Tetragonal Mg7MnO8 from first principles

Mg7MnO8 was modelled from Mg7NiO8 (P4/mmm; itself a constructed crystal) by replacing Ni by Mn.

Method
r2SCAN: meta-GGA DFT (VASP), gave the structure
HSE06: hybrid DFT (VASP), at the r2SCAN geometry
PBEsol: plane-wave DFT (VASP), relaxed for itself

Computing times, on virtual CPUs of a shared Intel Xeon server
Method | k-points | One run
r2SCAN (VASP) | 8×8×4 | not given
PBEsol (VASP) | 8×8×4 | not given
OFR2 (VASP) | 8×8×4 | not given
HSE06 (VASP) | 8×8×4 | not given
PBEsol+DMFT (w2dynamics) | 8×8×4 | 8.6 min on 8 CPUs
One run is the wall time to compute the 16-atom cell from scratch, at fixed geometry with those k-points, plus any analysis of its bands, orbitals and charges, which differs between methods. HSE06 (VASP) takes its exact exchange from every second k-point along each axis. DMFT's k-points and times are for primitive cells, which can have fewer atoms, and one run covers its bands and all the iterations of its loop.

The formation energy's elemental references include antiferromagnetic fcc Mn. The spins were started parallel, and another order may lie lower.

Structure
data_Mg7MnO8
_symmetry_space_group_name_H-M 'P4/mmm'
_symmetry_Int_Tables_number 123
_cell_length_a 4.233
_cell_length_b 4.233
_cell_length_c 8.47
_cell_angle_alpha 90
_cell_angle_beta 90
_cell_angle_gamma 90
loop_
_atom_site_label
_atom_site_fract_x
_atom_site_fract_y
_atom_site_fract_z
O1 0 0.5 0.5
O2 0 0.5 0
O3 0 0 0.2508
O4 0.5 0.5 0.2415
Mg1 0 0 0
Mg2 0 0 0.5
Mg3 0.5 0.5 0
Mg4 0 0.5 0.2479
Mn1 0.5 0.5 0.5

Mg has 6 O at 2.05 to 2.14 Å; Mn has 6 O at 2.12 to 2.19 Å.

Properties
Band gap (eV): r2SCAN gives 1.02, HSE06 gives 2.32, PBEsol gives 0.00
Formation energy (eV/atom): r2SCAN gives −2.883, PBEsol gives −2.614
Spin moment per atom (μB): r2SCAN gives 0.31, HSE06 gives 0.31, PBEsol gives 0.31
Volume per atom (Å³): r2SCAN gives 9.48, PBEsol gives 9.53

In r2SCAN the valence edge is mainly Mn d and O p; the conduction edge is mainly O s and Mg s. Dynamical mean-field theory (PBEsol+DMFT in w2dynamics; U = 6.8 eV and J = 0.76 eV on Mn d; a static U of 8 eV on O p) describes the paramagnet at 600 K. Such results depend on U and J, and a gap is typically 0.6 eV off. The paramagnet is an insulator, whose gap is set by a wide band with few states. It has a gap of about 3.7 eV and unscreened d moments of up to 4.8 μB.

Stability
At 0 K, the machine-learned potential SevenNet-l3i5 finds no imaginary vibration in a supercell of 64 atoms.